Relaxed surfaces of Lu2GeTc3 (P63/mmc)

Miller indices refer to the conventional cell with roughly a = 5.3 Å, c = 8.6 Å. A slab's termination, or an adsorbate's site, needn't be the most stable one. Unless it was free, the lattice is the bulk crystal's, which may come from another functional.

A (0001) slab (4 Ge, 8 Lu and 12 Tc atoms), relaxed in RPBE:
24
Lattice="5.3655 0 0 0 9.2933 0 0 0 24.0266" pbc="T T F"
Ge 0 9.26 7.753
Lu 2.683 7.829 8.214
Lu 0 3.024 8.258
Tc 1.415 0.849 9.808
Tc 3.95 0.849 9.808
Tc 2.683 3.109 9.836
Tc 1.328 5.408 9.832
Tc 4.037 5.408 9.832
Tc 0 7.587 9.801
Lu 0 3.103 11.446
Lu 2.683 7.739 11.423
Ge 0 9.283 11.937
Ge 2.683 4.657 12.09
Lu 2.683 1.544 12.581
Lu 0 6.201 12.604
Tc 0 1.538 14.191
Tc 1.267 3.798 14.218
Tc 4.098 3.798 14.218
Tc 2.683 6.353 14.225
Tc 1.355 8.532 14.195
Tc 4.011 8.532 14.195
Lu 2.683 1.623 15.769
Lu 0 6.111 15.812
Ge 2.683 4.68 16.273

A (0001) slab with N added as an adsorbate (4 Ge, 8 Lu, 1 N and 12 Tc atoms), relaxed in RPBE with the first 15 atoms held:
25
Lattice="5.3655 0 0 0 9.2933 0 0 0 24.0266" pbc="T T F"
Ge 0 9.26 6.503
Lu 0 3.024 7.008
Lu 2.683 7.829 6.964
Tc 1.415 0.849 8.558
Tc 3.95 0.849 8.558
Tc 2.683 3.109 8.586
Tc 1.328 5.408 8.582
Tc 4.037 5.408 8.582
Tc 0 7.587 8.551
Lu 0 3.103 10.196
Lu 2.683 7.739 10.173
Ge 0 9.283 10.687
Ge 2.683 4.657 10.84
Lu 2.683 1.544 11.331
Lu 0 6.201 11.354
Tc 0 1.595 12.907
Tc 1.27 8.568 12.907
Tc 4.096 8.568 12.907
Tc 1.303 3.784 12.991
Tc 4.063 3.784 12.991
Tc 2.683 6.329 13.095
N 2.683 8.185 14.249
Lu 2.683 1.349 14.531
Lu 0 6.027 14.566
Ge 2.683 4.556 15.078

A (0001) slab with N added as an adsorbate (4 Ge, 8 Lu, 1 N and 12 Tc atoms), relaxed in RPBE with the first 15 atoms held:
25
Lattice="5.3655 0 0 0 9.2933 0 0 0 24.0266" pbc="T T F"
Ge 0 9.26 6.503
Lu 0 3.024 7.008
Lu 2.683 7.829 6.964
Tc 1.415 0.849 8.558
Tc 3.95 0.849 8.558
Tc 2.683 3.109 8.586
Tc 1.328 5.408 8.582
Tc 4.037 5.408 8.582
Tc 0 7.587 8.551
Lu 0 3.103 10.196
Lu 2.683 7.739 10.173
Ge 0 9.283 10.687
Ge 2.683 4.657 10.84
Lu 2.683 1.544 11.331
Lu 0 6.201 11.354
Tc 2.683 6.344 12.935
Tc 1.375 8.525 12.941
Tc 3.992 8.526 12.941
Tc 0 1.663 12.979
Tc 1.275 3.85 12.974
Tc 4.091 3.85 12.974
N 0.001 8.488 14.323
Lu 2.682 1.665 14.501
Lu 0 6.244 14.643
Ge 2.683 4.732 15.026

A (0001) slab with N added as an adsorbate (4 Ge, 8 Lu, 1 N and 12 Tc atoms), relaxed in RPBE with the first 15 atoms held:
25
Lattice="5.3655 0 0 0 9.2933 0 0 0 24.0266" pbc="T T F"
Ge 0 9.26 6.503
Lu 0 3.024 7.008
Lu 2.683 7.829 6.964
Tc 1.415 0.849 8.558
Tc 3.95 0.849 8.558
Tc 2.683 3.109 8.586
Tc 1.328 5.408 8.582
Tc 4.037 5.408 8.582
Tc 0 7.587 8.551
Lu 0 3.103 10.196
Lu 2.683 7.739 10.173
Ge 0 9.283 10.687
Ge 2.683 4.657 10.84
Lu 2.683 1.544 11.331
Lu 0 6.201 11.354
Tc 0.085 1.599 12.874
Tc 3.938 8.47 12.87
Tc 1.32 3.809 12.998
Tc 4.119 3.838 12.977
Tc 2.667 6.292 12.999
Tc 1.333 8.527 12.994
N 5.015 0.135 14.256
Lu 3.086 1.443 14.564
Lu 5.362 6.133 14.577
Ge 2.721 4.615 15.074

A (0001) slab with O added as an adsorbate (4 Ge, 8 Lu, 1 O and 12 Tc atoms), relaxed in RPBE with the first 15 atoms held:
25
Lattice="5.3655 0 0 0 9.2933 0 0 0 24.0266" pbc="T T F"
Ge 0 9.26 6.503
Lu 0 3.024 7.008
Lu 2.683 7.829 6.964
Tc 1.415 0.849 8.558
Tc 3.95 0.849 8.558
Tc 2.683 3.109 8.586
Tc 1.328 5.408 8.582
Tc 4.037 5.408 8.582
Tc 0 7.587 8.551
Lu 0 3.103 10.196
Lu 2.683 7.739 10.173
Ge 0 9.283 10.687
Ge 2.683 4.657 10.84
Lu 2.683 1.544 11.331
Lu 0 6.201 11.354
Tc 0 1.605 12.924
Tc 1.398 8.493 12.933
Tc 3.967 8.493 12.933
Tc 1.285 3.814 12.977
Tc 4.081 3.814 12.977
Tc 2.683 6.3 12.987
O 0 9.288 14.287
Lu 2.683 1.628 14.502
Lu 0 6.08 14.568
Ge 2.683 4.661 15.064

A (0001) slab with O added as an adsorbate (4 Ge, 8 Lu, 1 O and 12 Tc atoms), relaxed in RPBE with the first 15 atoms held:
25
Lattice="5.3655 0 0 0 9.2933 0 0 0 24.0266" pbc="T T F"
Ge 0 9.26 6.503
Lu 0 3.024 7.008
Lu 2.683 7.829 6.964
Tc 1.415 0.849 8.558
Tc 3.95 0.849 8.558
Tc 2.683 3.109 8.586
Tc 1.328 5.408 8.582
Tc 4.037 5.408 8.582
Tc 0 7.587 8.551
Lu 0 3.103 10.196
Lu 2.683 7.739 10.173
Ge 0 9.283 10.687
Ge 2.683 4.657 10.84
Lu 2.683 1.544 11.331
Lu 0 6.201 11.354
Tc 0.001 1.676 12.936
Tc 2.685 6.372 12.938
Tc 1.389 8.541 12.947
Tc 3.983 8.542 12.946
Tc 1.274 3.863 12.965
Tc 4.095 3.862 12.965
Lu 2.683 1.725 14.505
O 5.365 8.438 14.499
Lu 0.002 6.292 14.619
Ge 2.685 4.758 15.012

A (0001) slab with O added as an adsorbate (4 Ge, 8 Lu, 1 O and 12 Tc atoms), relaxed in RPBE with the first 15 atoms held:
25
Lattice="5.3655 0 0 0 9.2933 0 0 0 24.0266" pbc="T T F"
Ge 0 9.26 6.503
Lu 0 3.024 7.008
Lu 2.683 7.829 6.964
Tc 1.415 0.849 8.558
Tc 3.95 0.849 8.558
Tc 2.683 3.109 8.586
Tc 1.328 5.408 8.582
Tc 4.037 5.408 8.582
Tc 0 7.587 8.551
Lu 0 3.103 10.196
Lu 2.683 7.739 10.173
Ge 0 9.283 10.687
Ge 2.683 4.657 10.84
Lu 2.683 1.544 11.331
Lu 0 6.201 11.354
Tc 5.315 1.693 12.889
Tc 2.669 6.481 12.929
Tc 4.144 8.501 12.873
Tc 1.298 3.84 12.966
Tc 4.053 3.861 12.955
Tc 1.28 8.588 13.221
Lu 2.697 1.69 14.619
Lu 5.33 6.109 14.58
Ge 2.674 4.809 14.986
O 1.765 9.168 14.971
